Relaxed structures: I4/mmm Bi2O2Se(112) on P63/mmc K3As(10-10)

3 cells of Bi2O2Se(112) on 2 of K3As(10-10), with [1-10] along [1-210]; the film is strained by +4.8% and +1.2% in the plane and −2.0% along its normal. The learned potential PET-MAD placed the film on the substrate, for up to three pairs of terminations. DFT then relaxed up to 6 Å on each side of the interface, with the rest of the substrate held and the rest of the film rigid, and the same atoms of each slab alone.

The strained slab of I4/mmm Bi2O2Se(112) alone (54 Bi, 54 O and 27 Se atoms), relaxed in r2SCAN+rVV10:
135
Lattice="5.7547 0 0 0 20.34 0 0 0 33.6" pbc="T T F"
Bi 2.636 3.013 6.735
Bi 2.638 9.793 6.735
Bi 2.605 16.573 6.735
O 1.3 1.317 7.033
O 3.957 1.316 7.031
O 1.3 8.098 7.034
O 3.956 8.095 7.031
O 1.282 14.876 7.03
O 3.938 14.877 7.033
Se 5.489 4.391 7.084
Se 5.485 11.171 7.084
Se 5.497 17.95 7.084
Bi 2.626 6.441 7.691
Bi 2.613 13.221 7.691
Bi 2.627 20.001 7.691
Bi 5.51 1.798 8.543
Bi 5.51 8.579 8.543
Bi 5.488 15.359 8.543
Se 2.609 3.426 9.406
O 1.225 6.755 9.389
O 4.015 6.757 9.391
Se 2.607 10.206 9.405
O 1.219 13.537 9.39
O 4.008 13.534 9.39
Se 2.615 16.986 9.405
O 1.228 20.315 9.389
O 4.018 20.316 9.391
Bi 5.502 5.139 10.02
Bi 5.497 11.919 10.02
Bi 5.504 18.699 10.02
Bi 2.627 0.506 11.226
Bi 2.625 7.286 11.226
Bi 2.62 14.066 11.226
Se 5.491 2.265 11.893
O 1.194 5.649 11.886
O 4.048 5.649 11.886
Se 5.491 9.045 11.893
O 1.194 12.429 11.886
O 4.048 12.429 11.886
Se 5.491 15.825 11.893
O 1.194 19.209 11.886
O 4.048 19.209 11.886
Bi 2.627 3.944 12.572
Bi 2.627 10.724 12.572
Bi 2.627 17.504 12.572
Bi 5.502 6.206 13.635
Bi 5.502 12.986 13.635
Bi 5.502 19.766 13.635
Se 2.614 1.126 14.348
O 1.171 4.509 14.34
O 4.071 4.51 14.34
Se 2.614 7.905 14.348
O 1.171 11.289 14.34
O 4.071 11.29 14.34
Se 2.614 14.686 14.348
O 1.171 18.069 14.34
O 4.071 18.07 14.34
Bi 5.504 2.805 15.027
Bi 5.504 9.585 15.027
Bi 5.504 16.365 15.027
Bi 2.624 5.067 16.09
Bi 2.624 11.847 16.09
Bi 2.624 18.627 16.09
O 1.194 3.37 16.795
O 4.048 3.37 16.795
Se 5.491 6.766 16.803
O 1.194 10.15 16.795
O 4.048 10.15 16.795
Se 5.491 13.546 16.803
O 1.194 16.93 16.795
O 4.048 16.93 16.795
Se 5.491 20.326 16.803
Bi 2.627 1.666 17.482
Bi 2.627 8.446 17.482
Bi 2.627 15.226 17.482
Bi 5.502 3.927 18.545
Bi 5.502 10.707 18.545
Bi 5.502 17.487 18.545
O 1.171 2.231 19.25
O 4.071 2.231 19.25
O 1.171 9.011 19.25
O 4.071 9.011 19.25
O 1.171 15.791 19.25
O 4.071 15.791 19.25
Se 2.614 5.627 19.258
Se 2.614 12.407 19.258
Se 2.614 19.187 19.258
Bi 5.504 0.526 19.936
Bi 5.504 7.307 19.936
Bi 5.504 14.086 19.936
Bi 2.624 2.788 20.999
Bi 2.624 9.568 20.999
Bi 2.624 16.348 20.999
O 1.194 1.092 21.705
O 4.048 1.092 21.705
Se 5.491 4.488 21.713
O 1.194 7.872 21.705
O 4.048 7.872 21.705
Se 5.491 11.268 21.713
O 1.194 14.652 21.705
O 4.048 14.652 21.705
Se 5.491 18.048 21.713
Bi 2.627 6.167 22.391
Bi 2.627 12.947 22.391
Bi 2.627 19.727 22.391
Bi 5.502 1.591 23.517
Bi 5.502 8.371 23.517
Bi 5.502 15.151 23.517
Se 2.613 3.336 24.172
O 1.221 6.755 24.191
O 4.021 6.753 24.188
Se 2.613 10.116 24.172
O 1.221 13.535 24.191
O 4.021 13.533 24.188
Se 2.613 16.896 24.172
O 1.221 20.315 24.191
O 4.021 20.313 24.188
Bi 5.508 4.927 25.036
Bi 5.508 11.707 25.036
Bi 5.508 18.487 25.036
Bi 2.627 0.297 25.894
Bi 2.627 7.077 25.894
Bi 2.627 13.857 25.894
Se 5.49 2.363 26.494
Se 5.49 9.143 26.494
Se 5.49 15.923 26.494
O 1.296 5.431 26.552
O 3.957 5.431 26.553
O 1.296 12.211 26.552
O 3.957 12.211 26.553
O 1.296 18.991 26.552
O 3.957 18.991 26.553
Bi 2.632 3.727 26.845
Bi 2.632 10.507 26.845
Bi 2.632 17.287 26.845
